Relaxed structures from a DFT study of the reaction O-H* + AlMe2Cl → O-AlMeCl* + CH4 (first ligand exchange) on hydroxylated α-Al2O3(0001), with 15.3 bridging OH per nm²

They can include metastable forms and reference structures, such as a clean host or a free molecule. Learned potentials proposed many of the starting structures, and made any amorphous part.

A slab (Al50C2ClH27O84), relaxed in r2SCAN+rVV10 with the first 35 atoms held:
164
Lattice="12.5758 0 0 -6.2879 10.891 0 0 0 22.5" pbc="T T F"
Al 0.001 0 6
Al 8.085 1.556 6
Al 3.594 3.112 6
Al -0.897 4.668 6
Al 7.187 6.224 6
Al 2.696 7.78 6
Al -1.796 9.335 6
O 11.002 0.59 6.137
O 1.299 1.069 6.137
O 3.871 1.453 6.137
O 6.511 2.146 6.137
O 9.383 2.625 6.137
O -0.621 3.009 6.137
O 2.019 3.702 6.137
O 4.892 4.181 6.137
O 7.464 4.565 6.137
O -2.472 5.258 6.137
O 0.401 5.737 6.137
O 2.972 6.121 6.137
O 5.612 6.814 6.137
O -4.091 7.293 6.137
O -1.519 7.677 6.137
O 1.121 8.369 6.137
O 3.994 8.848 6.137
O 6.565 9.233 6.137
O -3.37 9.925 6.137
O -0.498 10.404 6.137
O 2.074 10.789 6.137
Al 5.391 1.038 7.002
Al 0.899 2.594 7.002
Al 8.984 4.149 7.002
Al 4.492 5.705 7.002
Al 0.001 7.261 7.002
Al -4.491 8.817 7.002
Al 3.594 10.373 7.002
Al 2.695 0.519 7.283
Al 10.78 2.074 7.281
Al 6.29 3.63 7.281
Al 1.797 5.187 7.28
Al -2.696 6.742 7.279
Al 5.391 8.3 7.282
Al 0.9 9.855 7.28
O 4.278 0.065 8.281
O 6.789 0.555 8.278
O 9.599 0.931 8.277
O -0.213 1.625 8.281
O 2.297 2.123 8.284
O 5.108 2.489 8.281
O 7.869 3.174 8.279
O 10.38 3.67 8.273
O 0.618 4.049 8.285
O 3.377 4.731 8.282
O 5.888 5.223 8.278
O 8.696 5.599 8.276
O -1.117 6.29 8.276
O 1.4 6.783 8.279
O 4.205 7.153 8.28
O 6.97 7.846 8.277
O -3.092 8.337 8.277
O -0.286 8.711 8.281
O 2.479 9.399 8.278
O 4.995 9.896 8.278
O -4.773 10.271 8.278
Al 3.6 3.111 9.147
Al -0.906 4.665 9.144
Al -1.801 9.334 9.15
Al 0.006 0.005 9.156
Al 8.088 1.551 9.152
Al 7.186 6.222 9.151
Al 2.696 7.781 9.15
Al 5.391 1.031 9.615
Al 0.9 2.601 9.621
Al 8.972 4.143 9.612
Al 4.494 5.704 9.609
Al -0.008 7.271 9.601
Al -4.494 8.819 9.61
Al 3.602 10.373 9.611
O 8.369 0.115 10.46
O 11.192 0.481 10.467
O 1.12 0.972 10.473
O 3.859 1.669 10.451
O 6.702 2.024 10.459
O 9.2 2.516 10.464
O -0.624 3.24 10.458
O 2.214 3.613 10.499
O 4.694 4.08 10.484
O 7.453 4.781 10.462
O -2.297 5.143 10.46
O 0.194 5.65 10.457
O 2.973 6.32 10.477
O 5.802 6.701 10.454
O 8.291 7.182 10.455
O -1.524 7.892 10.472
O 1.309 8.249 10.469
O 3.816 8.735 10.452
O 6.572 9.464 10.462
O -3.183 9.812 10.463
O -0.673 10.285 10.473
Al 2.699 0.511 11.409
Al 10.783 2.076 11.394
Al 6.298 3.614 11.402
Al 1.751 5.216 11.365
Al -2.731 6.726 11.379
Al 5.413 8.306 11.389
Al 0.924 9.843 11.378
Al -0.017 0.027 11.734
Al 8.066 1.567 11.725
Al 3.591 3.095 11.71
Al -0.928 4.693 11.714
Al 7.144 6.234 11.726
Al 2.73 7.791 11.724
Al -1.815 9.343 11.714
O 5.134 2.629 12.52
O 0.631 4.256 12.537
O 4.269 7.317 12.515
O 6.942 0.413 12.602
O 9.608 1.101 12.569
O -0.42 1.553 12.626
O 2.464 2.012 12.621
O 7.665 3.087 12.621
O -2.04 3.564 12.609
O 6.011 5.104 12.6
H 4.046 5.25 12.608
O 8.681 5.753 12.556
O -1.378 6.198 12.634
O 1.679 6.637 12.649
O 6.777 7.767 12.616
O -2.965 8.224 12.581
H 7.54 8.368 12.644
O -0.27 8.811 12.605
O 2.28 9.304 12.614
O 5.139 9.785 12.596
O -4.764 10.449 12.58
O -2.204 10.856 12.621
H 4.82 0.598 12.66
H 0.334 2.164 12.661
H 8.417 3.703 12.654
H -0.794 6.965 12.666
H 3.029 9.922 12.665
O 3.272 4.654 12.765
H 0.871 7.102 12.88
H 7.319 0.17 13.451
H 9.774 1.344 13.48
H 2.819 1.806 13.495
H 5.221 2.744 13.474
H -1.666 3.3 13.454
H 0.746 4.518 13.458
H 6.316 4.824 13.467
H 8.869 5.951 13.473
H 4.409 7.403 13.459
H -2.697 7.992 13.472
H -0.162 9.198 13.477
H 5.465 9.495 13.451
H -4.602 10.711 13.487
Al 3.009 4.804 14.642
H 5.049 6.423 15.025
H 0.449 5.391 15.143
H 0.711 3.635 15.249
H 3.504 7.289 15.211
Cl 4.044 2.967 15.374
C 1.184 4.614 15.38
C 4.013 6.33 15.368
H 1.365 4.704 16.458
H 4.073 6.198 16.454

A slab (Al50C2ClH27O84), relaxed in r2SCAN+rVV10 with the first 35 atoms held:
164
Lattice="12.5758 0 0 -6.2879 10.891 0 0 0 22.5" pbc="T T F"
Al 0.001 0 6
Al 8.085 1.556 6
Al 3.594 3.112 6
Al -0.897 4.668 6
Al 7.187 6.224 6
Al 2.696 7.78 6
Al -1.796 9.335 6
O 11.002 0.59 6.137
O 1.299 1.069 6.137
O 3.871 1.453 6.137
O 6.511 2.146 6.137
O 9.383 2.625 6.137
O -0.621 3.009 6.137
O 2.019 3.702 6.137
O 4.892 4.181 6.137
O 7.464 4.565 6.137
O -2.472 5.258 6.137
O 0.401 5.737 6.137
O 2.972 6.121 6.137
O 5.612 6.814 6.137
O -4.091 7.293 6.137
O -1.519 7.677 6.137
O 1.121 8.369 6.137
O 3.994 8.848 6.137
O 6.565 9.233 6.137
O -3.37 9.925 6.137
O -0.498 10.404 6.137
O 2.074 10.789 6.137
Al 5.391 1.038 7.002
Al 0.899 2.594 7.002
Al 8.984 4.149 7.002
Al 4.492 5.705 7.002
Al 0.001 7.261 7.002
Al -4.491 8.817 7.002
Al 3.594 10.373 7.002
Al 2.695 0.518 7.282
Al 10.78 2.074 7.281
Al 6.291 3.63 7.28
Al 1.797 5.187 7.28
Al -2.695 6.743 7.279
Al 5.391 8.299 7.282
Al 0.9 9.855 7.279
O 4.276 0.068 8.279
O 6.789 0.559 8.276
O 9.6 0.931 8.278
O -0.215 1.623 8.28
O 2.297 2.123 8.287
O 5.109 2.493 8.281
O 7.87 3.175 8.279
O 10.382 3.669 8.275
O 0.619 4.044 8.285
O 3.378 4.73 8.286
O 5.887 5.222 8.282
O 8.698 5.599 8.275
O -1.117 6.29 8.273
O 1.401 6.781 8.277
O 4.204 7.152 8.282
O 6.969 7.844 8.278
O -3.093 8.339 8.275
O -0.285 8.713 8.276
O 2.481 9.401 8.277
O 4.993 9.893 8.279
O -4.775 10.269 8.277
Al 3.601 3.111 9.148
Al -0.904 4.668 9.145
Al 2.693 7.782 9.15
Al 0.002 0 9.154
Al 8.09 1.552 9.152
Al 7.188 6.221 9.15
Al -1.799 9.336 9.151
Al 5.394 1.035 9.611
Al 0.898 2.597 9.619
Al 8.979 4.145 9.611
Al 4.492 5.705 9.613
Al -0.009 7.272 9.603
Al -4.495 8.816 9.611
Al 3.595 10.369 9.613
O 0.191 5.633 10.439
O 1.312 8.258 10.449
O 8.363 0.116 10.462
O 11.188 0.475 10.469
O 1.113 0.963 10.461
O 3.866 1.678 10.451
O 6.702 2.031 10.462
O 9.202 2.516 10.466
O -0.619 3.232 10.467
O 2.212 3.618 10.508
O 4.693 4.079 10.497
O 7.461 4.784 10.457
O -2.293 5.14 10.461
O 2.972 6.316 10.484
O 5.798 6.703 10.46
O 8.299 7.184 10.461
O -1.524 7.901 10.458
O 3.81 8.732 10.464
O 6.565 9.455 10.464
O -3.187 9.812 10.462
O -0.682 10.297 10.463
Al 2.693 0.509 11.388
Al 10.784 2.068 11.395
Al 6.308 3.624 11.395
Al 1.732 5.21 11.354
Al -2.696 6.738 11.386
Al 5.398 8.292 11.394
Al 0.903 9.846 11.386
Al 12.555 0.016 11.729
Al 8.071 1.568 11.724
Al 3.594 3.097 11.714
Al -0.932 4.68 11.719
Al 7.17 6.24 11.72
Al 2.685 7.795 11.724
Al -1.818 9.351 11.722
O 5.136 2.63 12.548
O 1.552 6.655 12.533
O 6.942 0.437 12.607
H 4.817 0.596 12.643
O 9.609 1.093 12.569
O -0.419 1.539 12.627
O 2.435 2.007 12.564
O 7.663 3.087 12.627
O -2.042 3.551 12.614
O 0.628 4.248 12.58
O 6.026 5.11 12.567
O 8.708 5.759 12.558
O -1.324 6.209 12.611
H -0.585 6.839 12.627
O 4.221 7.309 12.567
O 6.767 7.757 12.625
O -2.949 8.221 12.6
O -0.275 8.871 12.562
O 2.272 9.31 12.624
O 5.14 9.772 12.607
O -4.766 10.437 12.569
O -2.223 10.873 12.617
H 0.335 2.152 12.657
H 8.409 3.71 12.669
H 4.031 5.255 12.671
H 7.522 8.369 12.657
H 3.023 9.926 12.659
O 3.298 4.613 12.843
H 7.32 0.154 13.442
H -2.588 7.949 13.447
H 9.776 1.339 13.479
H 2.711 1.774 13.455
H 5.381 2.708 13.469
H -1.658 3.284 13.454
H 0.685 4.593 13.481
H 6.274 4.901 13.47
H 8.881 5.977 13.473
H 1.598 6.51 13.487
H 4.358 7.549 13.484
H -0.109 9.109 13.474
H 5.506 9.499 13.451
H -4.582 10.663 13.481
Al 3.303 4.422 14.723
H 5.256 6.197 14.984
H 3.722 1.82 15.103
H 1.998 2.224 15.26
C 3.015 2.599 15.415
H 5.795 4.58 15.434
C 4.931 5.26 15.444
Cl 1.538 5.576 15.408
H 3.136 2.679 16.502
H 4.751 5.474 16.504

A slab (Al50C2ClH27O84), relaxed in r2SCAN+rVV10 with the first 35 atoms held:
164
Lattice="12.5758 0 0 -6.2879 10.891 0 0 0 22.5" pbc="T T F"
Al 0.001 0 6
Al 8.085 1.556 6
Al 3.594 3.112 6
Al -0.897 4.668 6
Al 7.187 6.224 6
Al 2.696 7.78 6
Al -1.796 9.335 6
O 11.002 0.59 6.137
O 1.299 1.069 6.137
O 3.871 1.453 6.137
O 6.511 2.146 6.137
O 9.383 2.625 6.137
O -0.621 3.009 6.137
O 2.019 3.702 6.137
O 4.892 4.181 6.137
O 7.464 4.565 6.137
O -2.472 5.258 6.137
O 0.401 5.737 6.137
O 2.972 6.121 6.137
O 5.612 6.814 6.137
O -4.091 7.293 6.137
O -1.519 7.677 6.137
O 1.121 8.369 6.137
O 3.994 8.848 6.137
O 6.565 9.233 6.137
O -3.37 9.925 6.137
O -0.498 10.404 6.137
O 2.074 10.789 6.137
Al 5.391 1.038 7.002
Al 0.899 2.594 7.002
Al 8.984 4.149 7.002
Al 4.492 5.705 7.002
Al 0.001 7.261 7.002
Al -4.491 8.817 7.002
Al 3.594 10.373 7.002
Al 2.694 0.52 7.279
Al 10.78 2.076 7.282
Al 6.289 3.632 7.28
Al 1.797 5.185 7.282
Al -2.694 6.741 7.282
Al 5.393 8.298 7.28
Al 0.899 9.855 7.28
O 4.272 0.067 8.274
O 6.789 0.558 8.278
O 9.593 0.929 8.28
O -0.215 1.621 8.275
O 2.297 2.116 8.276
O 5.104 2.49 8.277
O 7.87 3.177 8.278
O 10.382 3.669 8.279
O 0.615 4.046 8.278
O 3.378 4.735 8.28
O 5.891 5.226 8.277
O 8.701 5.599 8.278
O -1.112 6.29 8.281
O 1.399 6.79 8.288
O 4.211 7.159 8.281
O 6.972 7.842 8.279
O -3.092 8.337 8.276
O -0.279 8.712 8.285
O 2.478 9.398 8.284
O 4.989 9.889 8.279
O -4.776 10.266 8.275
Al 2.704 7.779 9.146
Al -1.802 9.335 9.143
Al -6.287 10.89 9.149
Al 8.083 1.557 9.151
Al 3.59 3.113 9.151
Al -0.896 4.666 9.156
Al 7.191 6.219 9.153
Al 5.381 1.051 9.603
Al 0.895 2.592 9.612
Al 8.984 4.146 9.615
Al 4.496 5.702 9.612
Al -0.001 7.262 9.617
Al -4.498 8.813 9.613
Al 3.597 10.374 9.612
O 11.193 0.485 10.446
O -0.705 10.302 10.441
O 8.359 0.094 10.476
O 1.116 0.96 10.459
O 3.867 1.676 10.462
O 6.701 2.032 10.457
O 9.199 2.507 10.465
O -0.62 3.233 10.463
O 2.204 3.588 10.463
O 4.708 4.073 10.465
O 7.465 4.784 10.463
O -2.286 5.143 10.469
O 0.215 5.632 10.466
O 2.968 6.344 10.455
O 5.801 6.699 10.464
O 8.304 7.183 10.465
O -1.517 7.901 10.467
O 1.311 8.28 10.507
O 3.792 8.745 10.491
O 6.56 9.451 10.458
O -3.191 9.809 10.463
Al 0.842 9.878 11.341
Al 2.692 0.515 11.391
Al 10.789 2.068 11.394
Al 6.294 3.623 11.389
Al 1.794 5.176 11.39
Al -2.691 6.735 11.394
Al 5.408 8.292 11.405
Al 12.559 0.016 11.715
Al 8.082 1.576 11.729
Al 3.572 3.129 11.722
Al -0.92 4.68 11.732
Al 7.171 6.239 11.725
Al 2.695 7.762 11.71
Al -1.831 9.347 11.713
O 6.94 0.432 12.543
O 9.618 1.085 12.549
O 5.115 9.786 12.545
H 4.807 0.619 12.622
O -0.419 1.533 12.618
O 2.443 1.998 12.602
O 5.113 2.648 12.569
O 7.659 3.087 12.628
O 10.524 3.549 12.599
O 0.625 4.214 12.568
O 3.168 4.651 12.62
O 6.042 5.105 12.606
H 3.92 5.265 12.65
O 8.71 5.764 12.57
O -1.318 6.207 12.629
O 1.541 6.677 12.581
O 4.23 7.307 12.559
O 6.763 7.754 12.625
O -2.936 8.219 12.614
O -0.265 8.913 12.577
H 3.137 9.921 12.641
O -4.768 10.428 12.56
O -2.215 10.873 12.617
H 0.334 2.146 12.655
H 8.416 3.697 12.666
H -0.559 6.812 12.658
H 7.498 8.387 12.678
O 2.382 9.301 12.81
H 6.421 4.832 13.445
H -2.553 7.941 13.449
H 7.062 0.27 13.483
H 9.839 1.133 13.482
H 2.799 1.728 13.452
H 5.27 2.913 13.476
H -1.73 3.262 13.456
H 0.806 4.426 13.483
H 8.872 6.011 13.479
H 1.852 6.424 13.454
H 4.451 7.46 13.478
H -0.223 9.29 13.461
H 5.235 9.671 13.493
H -4.626 10.65 13.48
Al 2.164 9.207 14.681
H 2.97 6.699 15.084
H -0.4 10.079 15.137
H 1.228 6.879 15.347
H 7.068 0.475 15.355
C 2.195 7.389 15.434
C 0.646 10.278 15.393
Cl 3.953 10.275 15.392
H 2.374 7.506 16.509
H 0.723 10.035 16.461

A slab (Al50C2ClH27O84), relaxed in r2SCAN+rVV10 with the first 35 atoms held:
164
Lattice="12.5758 0 0 -6.2879 10.891 0 0 0 22.5" pbc="T T F"
Al 0.001 0 6
Al 8.085 1.556 6
Al 3.594 3.112 6
Al -0.897 4.668 6
Al 7.187 6.224 6
Al 2.696 7.78 6
Al -1.796 9.335 6
O 11.002 0.59 6.137
O 1.299 1.069 6.137
O 3.871 1.453 6.137
O 6.511 2.146 6.137
O 9.383 2.625 6.137
O -0.621 3.009 6.137
O 2.019 3.702 6.137
O 4.892 4.181 6.137
O 7.464 4.565 6.137
O -2.472 5.258 6.137
O 0.401 5.737 6.137
O 2.972 6.121 6.137
O 5.612 6.814 6.137
O -4.091 7.293 6.137
O -1.519 7.677 6.137
O 1.121 8.369 6.137
O 3.994 8.848 6.137
O 6.565 9.233 6.137
O -3.37 9.925 6.137
O -0.498 10.404 6.137
O 2.074 10.788 6.137
Al 5.39 1.038 7.002
Al 0.899 2.594 7.002
Al 8.984 4.149 7.002
Al 4.492 5.705 7.002
Al 0.001 7.261 7.002
Al -4.49 8.817 7.002
Al 3.594 10.373 7.002
Al 2.695 0.518 7.282
Al 10.78 2.074 7.282
Al 6.291 3.631 7.28
Al 1.797 5.187 7.281
Al -2.695 6.743 7.279
Al 5.391 8.299 7.283
Al 0.899 9.855 7.28
O 4.276 0.068 8.279
O 6.789 0.558 8.276
O 9.599 0.931 8.278
O -0.215 1.623 8.28
O 2.297 2.123 8.287
O 5.109 2.492 8.281
O 7.871 3.175 8.279
O 10.383 3.669 8.276
O 0.619 4.045 8.285
O 3.377 4.731 8.285
O 5.887 5.223 8.282
O 8.698 5.599 8.275
O -1.117 6.29 8.273
O 1.401 6.781 8.278
O 4.204 7.152 8.282
O 6.97 7.844 8.278
O -3.093 8.339 8.276
O -0.285 8.713 8.276
O 2.481 9.401 8.277
O 4.993 9.893 8.279
O -4.775 10.269 8.277
Al 3.601 3.111 9.148
Al -0.904 4.668 9.146
Al 0.002 0 9.154
Al 8.089 1.552 9.152
Al 7.188 6.221 9.15
Al 2.693 7.782 9.15
Al -1.799 9.335 9.151
Al 5.394 1.034 9.611
Al 0.898 2.597 9.619
Al 8.979 4.145 9.611
Al 4.492 5.706 9.613
Al -0.009 7.272 9.603
Al -4.495 8.816 9.612
Al 3.595 10.37 9.614
O 0.191 5.633 10.439
O 8.364 0.115 10.463
O 11.188 0.475 10.469
O 1.114 0.964 10.462
O 3.866 1.677 10.451
O 6.702 2.031 10.46
O 9.202 2.516 10.466
O -0.619 3.233 10.467
O 2.213 3.617 10.508
O 4.694 4.078 10.495
O 7.461 4.785 10.457
O -2.294 5.14 10.463
O 2.973 6.316 10.484
O 5.798 6.703 10.459
O 8.299 7.184 10.462
O -1.524 7.901 10.459
O 1.312 8.257 10.451
O 3.81 8.732 10.464
O 6.565 9.455 10.464
O -3.187 9.812 10.462
O -0.682 10.296 10.464
Al 2.694 0.51 11.389
Al 10.784 2.069 11.396
Al 6.309 3.624 11.393
Al 1.732 5.21 11.353
Al -2.696 6.738 11.388
Al 5.398 8.293 11.394
Al 0.903 9.845 11.387
Al 12.556 0.017 11.728
Al 8.071 1.568 11.723
Al 3.595 3.097 11.714
Al -0.932 4.68 11.721
Al 7.169 6.241 11.719
Al 2.685 7.795 11.725
Al -1.818 9.351 11.723
O 5.139 2.629 12.544
O 1.554 6.653 12.536
O 6.941 0.437 12.608
H 4.819 0.594 12.642
O 9.609 1.093 12.569
O -0.42 1.54 12.626
O 2.438 2.007 12.568
O 7.664 3.088 12.626
O -2.043 3.551 12.614
O 0.63 4.246 12.578
O 6.025 5.111 12.564
O 8.705 5.76 12.561
O -1.324 6.208 12.611
H -0.585 6.839 12.628
O 4.222 7.311 12.566
O 6.766 7.758 12.625
O -2.949 8.221 12.601
O -0.275 8.87 12.563
O 2.272 9.31 12.624
O 5.14 9.773 12.606
O -4.766 10.438 12.569
O -2.222 10.872 12.617
H 0.334 2.153 12.658
H 8.409 3.71 12.669
H 4.038 5.252 12.667
H 7.521 8.369 12.657
H 3.023 9.927 12.659
O 3.305 4.611 12.844
H 7.323 0.155 13.442
H -2.587 7.949 13.448
H 5.505 9.499 13.45
H 9.776 1.339 13.479
H 2.719 1.775 13.456
H 5.387 2.701 13.465
H -1.662 3.286 13.455
H 0.693 4.584 13.481
H 6.27 4.903 13.468
H 8.868 5.984 13.477
H 1.605 6.502 13.488
H 4.358 7.551 13.483
H -0.109 9.11 13.475
H -4.583 10.665 13.481
Al 3.331 4.417 14.721
H 5.271 6.215 14.983
H 3.797 1.821 15.083
H 2.073 2.194 15.289
C 3.087 2.588 15.416
H 5.823 4.601 15.422
C 4.953 5.273 15.438
Cl 1.55 5.543 15.41
H 3.236 2.669 16.499
H 4.775 5.479 16.499

A slab (Al50CClH23O84), relaxed in r2SCAN+rVV10 with the first 35 atoms held:
159
Lattice="12.5758 0 0 -6.2879 10.891 0 0 0 22.5" pbc="T T F"
Al 0.001 0 6
Al 8.085 1.556 6
Al 3.594 3.112 6
Al -0.897 4.668 6
Al 7.187 6.224 6
Al 2.696 7.78 6
Al -1.796 9.335 6
O 11.002 0.59 6.137
O 1.299 1.069 6.137
O 3.871 1.453 6.137
O 6.511 2.146 6.137
O 9.383 2.625 6.137
O -0.621 3.009 6.137
O 2.019 3.702 6.137
O 4.892 4.181 6.137
O 7.464 4.565 6.137
O -2.472 5.258 6.137
O 0.401 5.737 6.137
O 2.972 6.121 6.137
O 5.612 6.814 6.137
O -4.091 7.293 6.137
O -1.519 7.677 6.137
O 1.121 8.369 6.137
O 3.994 8.848 6.137
O 6.565 9.233 6.137
O -3.37 9.925 6.137
O -0.498 10.404 6.137
O 2.074 10.789 6.137
Al 5.391 1.038 7.002
Al 0.899 2.594 7.002
Al 8.984 4.149 7.002
Al 4.492 5.705 7.002
Al 0.001 7.261 7.002
Al -4.491 8.817 7.002
Al 3.594 10.373 7.002
Al 2.694 0.519 7.283
Al 10.78 2.073 7.28
Al 6.29 3.63 7.281
Al 1.798 5.188 7.281
Al -2.696 6.743 7.278
Al 5.39 8.299 7.282
Al 0.9 9.854 7.28
O 4.275 0.068 8.283
O 6.788 0.557 8.277
O 9.598 0.931 8.277
O -0.212 1.621 8.277
O 2.298 2.123 8.29
O 5.109 2.491 8.286
O 7.868 3.174 8.281
O 10.377 3.669 8.27
O 0.62 4.047 8.284
O 3.381 4.729 8.286
O 5.89 5.221 8.281
O 8.697 5.599 8.276
O -1.12 6.29 8.27
O 1.4 6.784 8.277
O 4.208 7.152 8.279
O 6.971 7.845 8.278
O -3.093 8.34 8.276
O -0.285 8.713 8.28
O 2.476 9.399 8.278
O 4.993 9.893 8.275
O -4.773 10.271 8.278
Al -0.909 4.665 9.137
Al 7.19 6.223 9.149
Al 0.002 0.001 9.15
Al 8.088 1.548 9.152
Al 3.602 3.111 9.159
Al 2.698 7.781 9.159
Al -1.8 9.336 9.155
Al 5.39 1.031 9.615
Al 0.899 2.598 9.619
Al 8.976 4.143 9.61
Al 4.496 5.704 9.61
Al -0.013 7.277 9.598
Al -4.491 8.818 9.611
Al 3.593 10.367 9.613
O -0.637 3.229 10.437
O 0.185 5.644 10.434
O 8.362 0.111 10.463
O 11.19 0.475 10.461
O 1.12 0.971 10.47
O 3.866 1.679 10.468
O 6.701 2.024 10.462
O 9.197 2.513 10.464
O 2.226 3.62 10.503
O 4.702 4.082 10.504
O 7.46 4.783 10.465
O -2.297 5.141 10.459
O 2.972 6.32 10.463
O 5.805 6.698 10.457
O 8.302 7.185 10.461
O -1.527 7.9 10.457
O 1.306 8.234 10.476
O 3.802 8.734 10.454
O 6.568 9.46 10.457
O -3.185 9.813 10.469
O -0.679 10.292 10.469
Al 1.724 5.232 11.313
Al 2.7 0.511 11.401
Al 10.782 2.066 11.387
Al 6.31 3.612 11.38
Al -2.691 6.736 11.388
Al 5.394 8.305 11.371
Al 0.911 9.836 11.393
Al 12.558 0.022 11.725
Al 8.07 1.56 11.726
Al 3.585 3.11 11.743
Al -0.932 4.672 11.707
Al 7.167 6.249 11.718
Al -1.809 9.346 11.727
Al 2.667 7.755 11.753
O 5.145 2.621 12.546
O 0.642 4.19 12.472
O 4.26 7.335 12.525
O 6.947 0.426 12.613
O 9.611 1.092 12.563
O -0.421 1.544 12.616
O 2.449 2.009 12.618
H 0.328 2.163 12.636
O 7.668 3.091 12.623
O -2.044 3.549 12.603
H 8.428 3.697 12.649
O 6.033 5.106 12.615
O 8.701 5.761 12.565
O -1.318 6.192 12.61
O 6.77 7.769 12.615
O -2.939 8.215 12.607
H 7.527 8.377 12.648
O -0.265 8.851 12.562
O 2.274 9.293 12.629
O 5.139 9.785 12.597
O -4.765 10.438 12.568
O -2.215 10.868 12.626
H 4.827 0.59 12.651
H 4.301 5.044 12.735
O 1.703 6.536 12.685
H -0.567 6.806 12.668
H 3.04 9.891 12.656
O 3.41 4.618 12.872
H 7.333 0.141 13.445
H 0.692 4.284 13.437
H 6.425 4.821 13.446
H 4.447 7.565 13.436
H -2.569 7.94 13.449
H 5.495 9.501 13.443
H 9.795 1.319 13.474
H 2.761 1.76 13.49
H 5.345 2.776 13.468
H -1.68 3.295 13.455
H 8.878 6 13.474
H -0.082 9.065 13.477
H -4.601 10.662 13.484
Al 2.563 5.786 14.028
H 4.772 6.603 15.162
H 3.527 7.851 15.248
C 3.697 6.769 15.3
Cl 1.263 4.593 15.353
H 3.467 6.473 16.326

A slab (Al50CClH23O84), relaxed in r2SCAN+rVV10 with the first 35 atoms held:
159
Lattice="12.5758 0 0 -6.2879 10.891 0 0 0 22.5" pbc="T T F"
Al 0.001 0 6
Al 8.085 1.556 6
Al 3.594 3.112 6
Al -0.897 4.668 6
Al 7.187 6.224 6
Al 2.696 7.78 6
Al -1.796 9.335 6
O 11.002 0.59 6.137
O 1.299 1.069 6.137
O 3.871 1.453 6.137
O 6.511 2.146 6.137
O 9.383 2.625 6.137
O -0.621 3.009 6.137
O 2.019 3.702 6.137
O 4.892 4.181 6.137
O 7.464 4.565 6.137
O -2.472 5.258 6.137
O 0.401 5.737 6.137
O 2.972 6.121 6.137
O 5.612 6.814 6.137
O -4.091 7.293 6.137
O -1.519 7.677 6.137
O 1.121 8.369 6.137
O 3.994 8.848 6.137
O 6.565 9.233 6.137
O -3.37 9.925 6.137
O -0.498 10.404 6.137
O 2.074 10.789 6.137
Al 5.391 1.038 7.002
Al 0.899 2.594 7.002
Al 8.984 4.149 7.002
Al 4.492 5.705 7.002
Al 0.001 7.261 7.002
Al -4.491 8.817 7.002
Al 3.594 10.373 7.002
Al 2.695 0.519 7.283
Al 10.78 2.072 7.28
Al 6.29 3.63 7.28
Al 1.799 5.189 7.28
Al -2.696 6.743 7.278
Al 5.39 8.299 7.281
Al 0.901 9.854 7.28
O 4.276 0.068 8.284
O 6.788 0.557 8.277
O 9.599 0.931 8.276
O -0.212 1.622 8.278
O 2.298 2.123 8.291
O 5.109 2.491 8.286
O 7.868 3.174 8.281
O 10.378 3.669 8.271
O 0.62 4.047 8.285
O 3.38 4.727 8.285
O 5.89 5.22 8.28
O 8.697 5.598 8.277
O -1.12 6.29 8.271
O 1.4 6.784 8.277
O 4.207 7.151 8.277
O 6.973 7.846 8.276
O -3.092 8.34 8.276
O -0.285 8.713 8.28
O 2.475 9.399 8.278
O 4.994 9.894 8.274
O -4.772 10.272 8.278
Al -0.909 4.665 9.135
Al 7.189 6.224 9.149
Al 0.001 0 9.152
Al 8.089 1.549 9.152
Al 3.603 3.111 9.157
Al 2.699 7.782 9.162
Al -1.8 9.336 9.155
Al 5.392 1.03 9.615
Al 0.899 2.596 9.617
Al 8.974 4.144 9.611
Al 4.498 5.706 9.609
Al -0.011 7.278 9.598
Al -4.491 8.817 9.611
Al 3.593 10.366 9.614
O -0.633 3.231 10.442
O 0.185 5.643 10.436
O 5.81 6.701 10.447
O 8.362 0.113 10.462
O 11.191 0.477 10.461
O 1.12 0.973 10.473
O 3.866 1.679 10.468
O 6.699 2.026 10.465
O 9.197 2.514 10.464
O 2.22 3.616 10.509
O 4.698 4.082 10.503
O 7.459 4.783 10.466
O -2.297 5.141 10.461
O 2.97 6.318 10.455
O 8.305 7.185 10.459
O -1.525 7.898 10.46
O 1.306 8.232 10.478
O 3.801 8.734 10.451
O 6.568 9.462 10.456
O -3.183 9.812 10.468
O -0.678 10.292 10.47
Al 1.732 5.236 11.302
Al 2.699 0.508 11.394
Al 10.781 2.065 11.385
Al 6.307 3.616 11.388
Al -2.694 6.737 11.389
Al 5.393 8.306 11.377
Al 0.915 9.834 11.393
Al 12.557 0.019 11.729
Al 8.067 1.562 11.727
Al 3.584 3.106 11.74
Al -0.935 4.673 11.701
Al 7.163 6.25 11.716
Al -1.807 9.346 11.727
Al 2.675 7.754 11.764
O 0.641 4.192 12.491
O 4.268 7.338 12.502
O 6.946 0.426 12.612
H 4.836 0.585 12.647
O 9.61 1.097 12.562
O -0.42 1.545 12.621
O 2.458 2.002 12.632
H 0.333 2.16 12.636
O 5.14 2.624 12.553
O 7.663 3.091 12.624
O -2.042 3.551 12.603
O 6.019 5.113 12.603
O 8.698 5.763 12.566
O -1.312 6.191 12.616
O 6.775 7.771 12.609
O -2.936 8.215 12.608
H 7.53 8.381 12.644
O -0.264 8.849 12.564
O 2.272 9.296 12.626
O 5.133 9.789 12.591
O -4.762 10.438 12.565
O -2.211 10.869 12.626
H 8.417 3.705 12.657
H 4.247 5.078 12.731
O 1.702 6.54 12.686
H -0.568 6.815 12.654
H 3.045 9.885 12.66
O 3.376 4.612 12.861
H 7.335 0.14 13.443
H -1.677 3.274 13.447
H 0.658 4.358 13.441
H 4.457 7.428 13.442
H -2.564 7.94 13.449
H 9.788 1.314 13.476
H 2.84 1.7 13.46
H 5.342 2.802 13.471
H 6.362 4.878 13.47
H 8.854 6.017 13.475
H -0.079 9.072 13.476
H 5.437 9.49 13.45
H -4.602 10.652 13.484
Al 2.412 5.665 14.037
H 1.245 3.62 15.233
H 0.144 5 15.197
C 1.2 4.714 15.283
Cl 3.828 6.659 15.373
H 1.5 4.986 16.297
